Relaxed structures: P-3m1 MgCl2(0001) on Pnma Ca2Sn(001)

11 cells of MgCl2(0001) on 3 of Ca2Sn(001), with [5-4-10] along [1-10]; the film is strained by +0.3% and −4.2% in the plane and +2.7% along its normal. The learned potential PET-MAD placed the film on the substrate, for up to three pairs of terminations. DFT then relaxed up to 6 Å on each side of the interface, with the rest of the substrate held and the rest of the film rigid, and the same atoms of each slab alone.

The interface (60 Ca, 88 Cl, 44 Mg and 30 Sn atoms), relaxed in r2SCAN+rVV10:
222
Lattice="5.0405 7.9072 0 -10.081 7.9072 0 0 0 60.48" pbc="T T F"
Ca -1.261 3.78 7.64
Ca -6.301 11.687 7.64
Ca -1.261 11.687 7.64
Sn 1.26 2.051 8.205
Sn -3.781 9.958 8.205
Sn 1.259 9.958 8.205
Ca -3.788 6.814 8.336
Ca 1.252 6.814 8.336
Ca -3.788 14.721 8.336
Ca -1.262 1.148 9.801
Ca -6.302 9.055 9.801
Ca -1.262 9.055 9.801
Sn -6.306 5.927 10.104
Sn -1.266 5.927 10.104
Sn 3.775 5.927 10.104
Ca -3.78 3.787 10.886
Ca 1.26 3.787 10.886
Ca -3.78 11.694 10.886
Ca -8.818 7.76 12.094
Ca -3.778 7.76 12.094
Ca 1.263 7.76 12.094
Sn -1.26 1.98 12.838
Sn -6.301 9.887 12.838
Sn -1.26 9.887 12.838
Ca -6.301 5.196 13.203
Ca -1.26 5.196 13.203
Ca -6.301 13.103 13.203
Ca 1.26 2.712 14.556
Ca -3.78 10.619 14.556
Ca 1.26 10.619 14.556
Sn -3.78 5.927 14.921
Sn 1.26 5.927 14.921
Sn -3.78 13.834 14.921
Ca -6.301 8.086 15.631
Ca -1.26 8.086 15.631
Ca 3.78 8.086 15.631
Ca -1.26 4.132 16.895
Ca -6.301 12.04 16.895
Ca -1.26 12.04 16.895
Sn -8.821 9.881 17.604
Sn -3.78 9.881 17.604
Sn 1.26 9.881 17.604
Ca -3.78 6.665 17.969
Ca 1.26 6.665 17.969
Ca -3.78 14.572 17.969
Ca -1.26 1.242 19.322
Ca -6.301 9.149 19.322
Ca -1.26 9.149 19.322
Sn -6.301 5.934 19.687
Sn -1.26 5.934 19.687
Sn 3.78 5.934 19.687
Ca -3.78 3.775 20.397
Ca 1.26 3.775 20.397
Ca -3.78 11.682 20.397
Ca -8.821 7.728 21.66
Ca -3.78 7.728 21.66
Ca 1.26 7.728 21.66
Sn -1.26 1.98 22.37
Sn -6.301 9.887 22.37
Sn -1.26 9.887 22.37
Ca -6.301 5.196 22.735
Ca -1.26 5.196 22.735
Ca -6.301 13.103 22.735
Ca 1.26 2.712 24.088
Ca -3.78 10.619 24.088
Ca 1.26 10.619 24.088
Sn -3.78 5.927 24.453
Sn 1.26 5.927 24.453
Sn -3.78 13.834 24.453
Ca -1.263 8.049 25.145
Ca -6.302 8.052 25.147
Ca 3.783 8.052 25.141
Ca -1.252 4.163 26.369
Ca -6.299 12.06 26.371
Ca -1.254 12.067 26.364
Sn 1.269 2.037 27.169
Sn -3.775 9.946 27.177
Sn 1.281 9.957 27.178
Ca -3.778 6.812 27.433
Ca 1.27 6.814 27.431
Ca -3.78 14.714 27.433
Ca -1.25 1.135 28.861
Ca -6.292 9.047 28.886
Ca -1.237 9.074 28.869
Sn -6.295 5.909 29.002
Sn -1.253 5.932 28.997
Sn -6.298 13.811 29.011
Ca -3.753 4.195 29.576
Ca 1.251 4.189 29.565
Ca -3.766 12.084 29.561
Cl 0.924 2.29 32.476
Cl -2.31 3.69 32.516
Cl 0.485 5.817 32.512
Cl -2.784 7.287 32.521
Cl 3.196 8.037 32.505
Cl -5.966 8.762 32.474
Cl -0.01 9.461 32.465
Cl -3.21 10.908 32.481
Cl -3.684 14.458 32.51
Cl -5.458 5.096 32.557
Cl -6.404 12.299 32.57
Mg -6.712 6.806 33.84
Mg -0.762 7.516 33.842
Mg 0.16 0.326 33.878
Mg -0.285 3.949 33.927
Mg 2.46 6.095 33.902
Mg -3.965 8.948 33.895
Mg 1.998 9.672 33.917
Mg -7.153 10.411 33.945
Mg -1.19 11.127 33.934
Mg -3.508 5.39 33.966
Mg -4.425 12.588 33.964
Cl -1.022 2.022 35.287
Cl -4.232 3.429 35.334
Cl 1.708 4.167 35.328
Cl -1.495 5.62 35.305
Cl -4.75 7.069 35.31
Cl 1.219 7.768 35.281
Cl -7.92 8.485 35.269
Cl -1.954 9.207 35.272
Cl -5.134 10.627 35.318
Cl -2.409 12.805 35.305
Cl -5.645 14.264 35.326
Cl 1.001 2.258 38.41
Cl -2.206 3.696 38.41
Cl -5.414 5.133 38.41
Cl 0.543 5.852 38.41
Cl -2.665 7.29 38.41
Cl 3.292 8.008 38.41
Cl -5.872 8.727 38.41
Cl 0.085 9.446 38.41
Cl -3.123 10.884 38.41
Cl -6.33 12.322 38.41
Cl -3.581 14.478 38.41
Mg -0.208 3.935 39.809
Mg -3.416 5.373 39.809
Mg 2.541 6.091 39.809
Mg -6.623 6.81 39.809
Mg -0.666 7.529 39.809
Mg -9.831 8.248 39.809
Mg -3.874 8.967 39.809
Mg 2.083 9.686 39.809
Mg -7.081 10.405 39.809
Mg -1.124 11.123 39.809
Mg -4.332 12.561 39.809
Cl -0.959 2.018 41.207
Cl -4.167 3.455 41.207
Cl 1.79 4.174 41.207
Cl -1.417 5.612 41.207
Cl -4.625 7.049 41.207
Cl 1.332 7.768 41.207
Cl -7.832 8.487 41.207
Cl -1.876 9.206 41.207
Cl -5.083 10.644 41.207
Cl -2.334 12.8 41.207
Cl -5.541 14.238 41.207
Cl 1.001 2.258 44.411
Cl -2.206 3.696 44.411
Cl -5.414 5.133 44.411
Cl 0.543 5.852 44.411
Cl -2.665 7.29 44.411
Cl 3.292 8.008 44.411
Cl -5.872 8.727 44.411
Cl 0.085 9.446 44.411
Cl -3.123 10.884 44.411
Cl -6.33 12.322 44.411
Cl -3.581 14.478 44.411
Mg -0.208 3.935 45.81
Mg -3.416 5.373 45.81
Mg 2.541 6.091 45.81
Mg -6.623 6.81 45.81
Mg -0.666 7.529 45.81
Mg -9.831 8.248 45.81
Mg -3.874 8.967 45.81
Mg 2.083 9.686 45.81
Mg -7.081 10.405 45.81
Mg -1.124 11.123 45.81
Mg -4.332 12.561 45.81
Cl -0.959 2.018 47.208
Cl -4.167 3.455 47.208
Cl 1.79 4.174 47.208
Cl -1.417 5.612 47.208
Cl -4.625 7.049 47.208
Cl 1.332 7.768 47.208
Cl -7.832 8.487 47.208
Cl -1.876 9.206 47.208
Cl -5.083 10.644 47.208
Cl -2.334 12.8 47.208
Cl -5.541 14.238 47.208
Cl 1.088 2.256 50.314
Cl -2.12 3.694 50.314
Cl -5.327 5.131 50.314
Cl 0.629 5.85 50.314
Cl -2.578 7.288 50.314
Cl 3.379 8.007 50.314
Cl -5.786 8.726 50.314
Cl 0.171 9.444 50.314
Cl -3.036 10.882 50.314
Cl -6.244 12.32 50.314
Cl -3.494 14.476 50.314
Mg -0.122 3.933 51.703
Mg -3.329 5.37 51.703
Mg 2.628 6.089 51.703
Mg -6.537 6.808 51.703
Mg -0.58 7.527 51.703
Mg -9.744 8.246 51.703
Mg -3.787 8.965 51.703
Mg 2.17 9.684 51.703
Mg -6.995 10.402 51.703
Mg -1.038 11.121 51.703
Mg -4.246 12.559 51.703
Cl -0.87 2.016 53.105
Cl -4.078 3.454 53.105
Cl 1.879 4.173 53.105
Cl -1.328 5.61 53.105
Cl -4.536 7.048 53.105
Cl 1.421 7.767 53.105
Cl -7.743 8.486 53.105
Cl -1.787 9.204 53.105
Cl -4.994 10.642 53.105
Cl -2.245 12.799 53.105
Cl -5.452 14.236 53.105

The strained slab of P-3m1 MgCl2(0001) alone (88 Cl and 44 Mg atoms), relaxed in r2SCAN+rVV10:
132
Lattice="5.0405 7.9072 0 -10.081 7.9072 0 0 0 33.6" pbc="T T F"
Cl 0.98 2.268 6.511
Cl -2.228 3.706 6.511
Cl -5.435 5.143 6.511
Cl 0.522 5.862 6.511
Cl -2.686 7.3 6.511
Cl 3.271 8.019 6.511
Cl -5.893 8.738 6.511
Cl 0.064 9.457 6.511
Cl -3.144 10.894 6.511
Cl -6.352 12.332 6.511
Cl -3.602 14.488 6.511
Mg -0.229 3.948 7.913
Mg -3.437 5.385 7.913
Mg 2.52 6.104 7.913
Mg -6.644 6.823 7.913
Mg -0.687 7.542 7.913
Mg -9.852 8.261 7.913
Mg -3.895 8.98 7.913
Mg 2.062 9.698 7.913
Mg -7.102 10.417 7.913
Mg -1.145 11.136 7.913
Mg -4.353 12.574 7.913
Cl -0.978 2.029 9.305
Cl -4.186 3.466 9.305
Cl 1.771 4.185 9.305
Cl -1.436 5.623 9.305
Cl -4.644 7.061 9.305
Cl 1.313 7.779 9.305
Cl -7.851 8.498 9.305
Cl -1.894 9.217 9.305
Cl -5.102 10.655 9.305
Cl -2.353 12.811 9.305
Cl -5.56 14.249 9.305
Cl 1.071 2.268 12.394
Cl -2.137 3.706 12.394
Cl -5.345 5.143 12.394
Cl 0.612 5.862 12.394
Cl -2.595 7.3 12.394
Cl 3.362 8.019 12.394
Cl -5.803 8.737 12.394
Cl 0.154 9.456 12.394
Cl -3.053 10.894 12.394
Cl -6.261 12.332 12.394
Cl -3.512 14.488 12.394
Mg -0.139 3.945 13.793
Mg -3.346 5.383 13.793
Mg 2.611 6.101 13.793
Mg -6.554 6.82 13.793
Mg -0.597 7.539 13.793
Mg -9.761 8.258 13.793
Mg -3.804 8.977 13.793
Mg 2.153 9.696 13.793
Mg -7.012 10.415 13.793
Mg -1.055 11.133 13.793
Mg -4.263 12.571 13.793
Cl -0.89 2.028 15.191
Cl -4.097 3.465 15.191
Cl 1.86 4.184 15.191
Cl -1.348 5.622 15.191
Cl -4.556 7.059 15.191
Cl 1.401 7.778 15.191
Cl -7.763 8.497 15.191
Cl -1.806 9.216 15.191
Cl -5.014 10.654 15.191
Cl -2.264 12.81 15.191
Cl -5.472 14.248 15.191
Cl 1.071 2.268 18.395
Cl -2.137 3.706 18.395
Cl -5.345 5.143 18.395
Cl 0.612 5.862 18.395
Cl -2.595 7.3 18.395
Cl 3.362 8.019 18.395
Cl -5.803 8.737 18.395
Cl 0.154 9.456 18.395
Cl -3.053 10.894 18.395
Cl -6.261 12.332 18.395
Cl -3.512 14.488 18.395
Mg -0.139 3.945 19.794
Mg -3.346 5.383 19.794
Mg 2.611 6.101 19.794
Mg -6.554 6.82 19.794
Mg -0.597 7.539 19.794
Mg -9.761 8.258 19.794
Mg -3.804 8.977 19.794
Mg 2.153 9.696 19.794
Mg -7.012 10.415 19.794
Mg -1.055 11.133 19.794
Mg -4.263 12.571 19.794
Cl -0.89 2.028 21.192
Cl -4.097 3.465 21.192
Cl 1.86 4.184 21.192
Cl -1.348 5.622 21.192
Cl -4.556 7.059 21.192
Cl 1.401 7.778 21.192
Cl -7.763 8.497 21.192
Cl -1.806 9.216 21.192
Cl -5.014 10.654 21.192
Cl -2.264 12.81 21.192
Cl -5.472 14.248 21.192
Cl 1.157 2.266 24.298
Cl -2.05 3.704 24.298
Cl -5.258 5.142 24.298
Cl 0.699 5.86 24.298
Cl -2.509 7.298 24.298
Cl 3.448 8.017 24.298
Cl -5.716 8.736 24.298
Cl 0.241 9.455 24.298
Cl -2.967 10.892 24.298
Cl -6.175 12.33 24.298
Cl -3.425 14.486 24.298
Mg -0.052 3.943 25.688
Mg -3.26 5.381 25.688
Mg 2.697 6.099 25.688
Mg -6.467 6.818 25.688
Mg -0.51 7.537 25.688
Mg -9.675 8.256 25.688
Mg -3.718 8.975 25.688
Mg 2.239 9.694 25.688
Mg -6.926 10.412 25.688
Mg -0.969 11.131 25.688
Mg -4.176 12.569 25.688
Cl -0.801 2.026 27.089
Cl -4.008 3.464 27.089
Cl 1.949 4.183 27.089
Cl -1.259 5.62 27.089
Cl -4.466 7.058 27.089
Cl 1.49 7.777 27.089
Cl -7.674 8.496 27.089
Cl -1.717 9.215 27.089
Cl -4.925 10.652 27.089
Cl -2.175 12.809 27.089
Cl -5.383 14.246 27.089
